Relaxed structures: Fd-3m YNi2(110) on Pm-3m Sr3BiN(110)

1 cell of YNi2(110) on 1 of Sr3BiN(110), with [1-10] along [001]; the film is strained by +3.7% and +3.7% in the plane and −2.6% along its normal. The learned potential PET-MAD placed the film on the substrate, for up to three pairs of terminations. DFT then relaxed up to 6 Å on each side of the interface, with the rest of the substrate held and the rest of the film rigid, and the same atoms of each slab alone.

The interface (6 Bi, 6 N, 20 Ni, 18 Sr and 10 Y atoms), relaxed in r2SCAN+rVV10:
60
Lattice="5.2091 0 0 0 7.3668 0 0 0 48" pbc="T T F"
Sr 2.605 2.093 7.035
N 2.601 0.215 8.428
Sr 0.003 7.148 8.358
Bi 0.001 3.574 8.566
Sr 2.607 5.397 10.094
Sr 2.605 1.712 10.443
Bi 0 0 12.121
Sr 0 3.683 12.121
N 2.605 3.683 12.121
Sr 2.605 1.842 13.963
Sr 2.605 5.525 13.963
Sr 0 0 15.804
N 2.605 0 15.804
Bi 0 3.683 15.804
Sr 2.605 1.842 17.646
Sr 2.605 5.525 17.646
Bi 0 0 19.488
Sr 0 3.683 19.488
N 2.605 3.683 19.488
Sr 2.605 1.842 21.329
Sr 2.605 5.525 21.329
Sr 5.208 0.009 23.155
Bi 5.208 3.692 23.195
N 2.603 7.343 23.204
Sr 2.603 1.823 24.996
Sr 2.603 5.51 24.963
Bi 5.207 0.101 26.948
N 2.602 3.596 26.89
Sr 5.206 3.694 26.943
Sr 2.602 5.566 28.505
Y 2.601 2.097 28.581
Ni 5.206 1.763 29.289
Ni 1.186 3.647 30.395
Ni 4.016 3.647 30.396
Y 5.206 6.611 30.579
Ni 5.205 1.706 31.615
Ni 2.601 5.297 31.605
Y 2.601 2.186 32.299
Y 5.206 4.266 32.835
Ni 1.307 7.081 32.875
Ni 3.895 7.08 32.875
Ni 5.206 1.608 34.016
Ni 2.601 5.274 34.022
Y 2.603 0.69 35.209
Ni 1.296 3.479 35.209
Ni 3.907 3.486 35.21
Y 5.207 6.281 35.209
Ni 5.206 1.618 36.385
Ni 2.601 5.345 36.446
Y 2.604 2.568 37.598
Y 5.208 4.394 37.605
Ni 1.31 7.159 37.7
Ni 3.891 7.156 37.699
Ni 5.207 1.589 38.758
Ni 2.602 5.405 38.957
Ni 1.289 3.473 39.83
Ni 3.912 3.476 39.833
Y 0.004 6.16 40.182
Y 2.611 0.972 40.321
Ni 0.003 1.645 40.992

The strained slab of Fd-3m YNi2(110) alone (20 Ni and 10 Y atoms), relaxed in r2SCAN+rVV10:
30
Lattice="5.2091 0 0 0 7.3668 0 0 0 25.6" pbc="T T F"
Ni 5.202 1.637 6.985
Y 2.599 0.949 7.727
Y 5.204 6.163 7.863
Ni 1.288 3.441 8.194
Ni 3.908 3.442 8.194
Ni 2.598 5.364 9.081
Ni 5.203 1.553 9.221
Ni 1.31 7.123 10.312
Ni 3.886 7.122 10.312
Y 2.599 2.536 10.44
Y 5.204 4.351 10.416
Ni 5.202 1.571 11.6
Ni 2.598 5.307 11.583
Y 2.599 0.648 12.811
Ni 1.293 3.437 12.81
Ni 3.904 3.444 12.812
Y 5.203 6.239 12.811
Ni 5.203 1.575 13.987
Ni 2.597 5.302 14.048
Y 2.601 2.525 15.2
Y 5.205 4.351 15.207
Ni 1.306 7.116 15.302
Ni 3.888 7.113 15.301
Ni 5.203 1.547 16.36
Ni 2.599 5.363 16.559
Ni 1.286 3.43 17.432
Ni 3.908 3.434 17.435
Y 0 6.117 17.784
Y 2.607 0.929 17.923
Ni 0 1.602 18.594

The interface (6 Bi, 6 N, 20 Ni, 18 Sr and 10 Y atoms), relaxed in r2SCAN+rVV10:
60
Lattice="5.2091 0 0 0 7.3668 0 0 0 48" pbc="T T F"
Sr 2.605 2.093 7.19
Sr 0.003 7.148 8.514
N 2.601 0.215 8.583
Bi 0.001 3.574 8.721
Sr 2.607 5.397 10.25
Sr 2.605 1.712 10.599
Bi 0 0 12.276
Sr 0 3.683 12.276
N 2.605 3.683 12.276
Sr 2.605 1.842 14.118
Sr 2.605 5.525 14.118
Sr 0 0 15.96
N 2.605 0 15.96
Bi 0 3.683 15.96
Sr 2.605 1.842 17.801
Sr 2.605 5.525 17.801
Bi 0 0 19.643
Sr 0 3.683 19.643
N 2.605 3.683 19.643
Sr 2.605 1.842 21.485
Sr 2.605 5.525 21.485
Sr 5.208 0.032 23.309
Bi 5.207 3.65 23.357
N 2.603 7.314 23.352
Sr 2.602 5.436 24.991
Sr 2.601 1.741 25.298
Bi 5.205 0.012 26.829
Sr 5.205 3.605 27.21
N 2.6 3.515 27.252
Sr 2.599 5.854 28.341
Y 2.599 2.468 29.209
Y 5.202 0.064 30.297
Ni 1.194 4.553 30.436
Ni 3.994 4.555 30.438
Ni 5.198 2.618 31.232
Ni 2.594 6.409 31.374
Y 2.594 3.396 32.475
Ni 1.306 0.782 32.6
Ni 3.88 0.781 32.598
Y 5.199 5.351 32.704
Ni 5.197 2.626 33.764
Ni 2.592 6.308 33.801
Y 2.594 1.689 35.02
Ni 1.287 4.478 35.02
Ni 3.898 4.485 35.022
Y 5.198 7.28 35.02
Ni 5.197 2.629 36.208
Ni 2.59 6.336 36.207
Ni 1.29 0.803 37.495
Ni 3.892 0.799 37.494
Y 2.594 3.561 37.459
Y 5.201 5.409 37.46
Ni 5.196 2.589 38.599
Ni 2.592 6.379 38.599
Ni 1.29 4.485 39.733
Ni 3.896 4.487 39.736
Y 2.602 1.864 40.204
Y 5.202 7.102 40.205
Ni 5.202 2.686 40.837
Ni 2.601 6.293 40.837

The strained slab of Fd-3m YNi2(110) alone (20 Ni and 10 Y atoms), relaxed in r2SCAN+rVV10:
30
Lattice="5.2091 0 0 0 7.3668 0 0 0 24" pbc="T T F"
Y 2.59 1.868 6.654
Y 5.195 6.996 6.655
Ni 1.286 4.431 6.995
Ni 3.891 4.431 6.994
Ni 5.193 2.513 7.822
Ni 2.589 6.349 7.822
Ni 1.287 0.748 9.016
Ni 3.891 0.747 9.016
Y 2.59 3.551 9.206
Y 5.194 5.313 9.205
Ni 5.193 2.541 10.3
Ni 2.589 6.321 10.3
Y 2.59 1.637 11.544
Ni 1.284 4.426 11.544
Ni 3.895 4.434 11.546
Y 5.194 7.228 11.544
Ni 5.194 2.577 12.732
Ni 2.586 6.285 12.731
Ni 3.889 0.748 14.018
Ni 1.287 0.751 14.019
Y 2.591 3.509 13.984
Y 5.197 5.357 13.984
Ni 5.193 2.537 15.123
Ni 2.588 6.328 15.123
Ni 1.286 4.433 16.258
Ni 3.892 4.435 16.261
Y 2.598 1.812 16.728
Y 5.198 7.05 16.729
Ni 5.198 2.634 17.361
Ni 2.598 6.241 17.362

The interface (6 Bi, 6 N, 20 Ni, 18 Sr and 10 Y atoms), relaxed in r2SCAN+rVV10:
60
Lattice="5.2091 0 0 0 7.3668 0 0 0 46.08" pbc="T T F"
Sr 2.605 2.093 6.51
Sr 0.003 7.148 7.833
N 2.601 0.215 7.903
Bi 0.001 3.574 8.041
Sr 2.607 5.397 9.569
Sr 2.605 1.712 9.918
Bi 0 0 11.596
Sr 0 3.683 11.596
N 2.605 3.683 11.596
Sr 2.605 1.842 13.438
Sr 2.605 5.525 13.438
Sr 0 0 15.279
N 2.605 0 15.279
Bi 0 3.683 15.279
Sr 2.605 1.842 17.121
Sr 2.605 5.525 17.121
Bi 0 0 18.963
Sr 0 3.683 18.963
N 2.605 3.683 18.963
Sr 2.605 1.842 20.805
Sr 2.605 5.525 20.805
Sr 5.207 0.025 22.617
Bi 5.206 3.635 22.655
N 2.602 7.326 22.66
Sr 2.6 5.384 24.301
Sr 2.599 1.685 24.644
Bi 5.202 7.324 26.039
Sr 5.202 3.523 26.386
N 2.598 3.737 26.544
Sr 2.595 6.042 27.558
Ni 2.589 3.407 28.382
Ni 5.191 7.277 28.763
Y 2.575 0.974 29.835
Y 5.181 2.832 29.774
Ni 1.238 5.469 30.036
Ni 3.922 5.47 30.038
Ni 2.578 3.579 30.983
Ni 5.181 0.022 31.064
Ni 1.261 1.805 32.264
Ni 3.89 1.805 32.264
Y 5.183 4.589 32.329
Y 2.578 6.381 32.287
Ni 2.576 3.641 33.482
Ni 5.181 7.327 33.515
Y 2.577 0.906 34.702
Y 5.182 2.682 34.702
Ni 1.277 5.478 34.703
Ni 3.875 5.471 34.701
Ni 2.577 3.594 35.937
Ni 5.181 7.357 35.934
Y 5.184 4.585 37.039
Y 2.58 6.369 37.04
Ni 1.27 1.79 37.215
Ni 3.879 1.795 37.216
Ni 5.179 0.05 38.441
Ni 2.575 3.532 38.442
Ni 1.269 5.478 39.228
Ni 3.874 5.471 39.227
Y 2.581 0.692 39.595
Y 5.188 2.896 39.598

The strained slab of Fd-3m YNi2(110) alone (20 Ni and 10 Y atoms), relaxed in r2SCAN+rVV10:
30
Lattice="5.2091 0 0 0 7.3668 0 0 0 24" pbc="T T F"
Ni 2.574 3.635 6.628
Ni 5.178 7.25 6.628
Y 2.574 0.722 7.335
Y 5.179 2.796 7.333
Ni 1.271 5.443 7.76
Ni 3.876 5.442 7.76
Ni 2.572 3.539 8.861
Ni 5.176 7.344 8.861
Ni 1.268 1.758 10.001
Ni 3.873 1.758 10.001
Y 5.176 4.517 10.037
Y 2.571 6.367 10.037
Ni 2.569 3.597 11.262
Ni 5.174 7.283 11.262
Y 2.57 0.871 12.454
Y 5.175 2.647 12.454
Ni 1.27 5.443 12.455
Ni 3.868 5.436 12.453
Ni 2.57 3.558 13.689
Ni 5.173 7.321 13.686
Y 5.177 4.55 14.791
Y 2.573 6.333 14.792
Ni 1.263 1.755 14.967
Ni 3.871 1.759 14.968
Ni 5.172 0.015 16.193
Ni 2.567 3.496 16.194
Ni 1.262 5.443 16.98
Ni 3.867 5.436 16.979
Y 2.574 0.656 17.347
Y 5.18 2.86 17.351
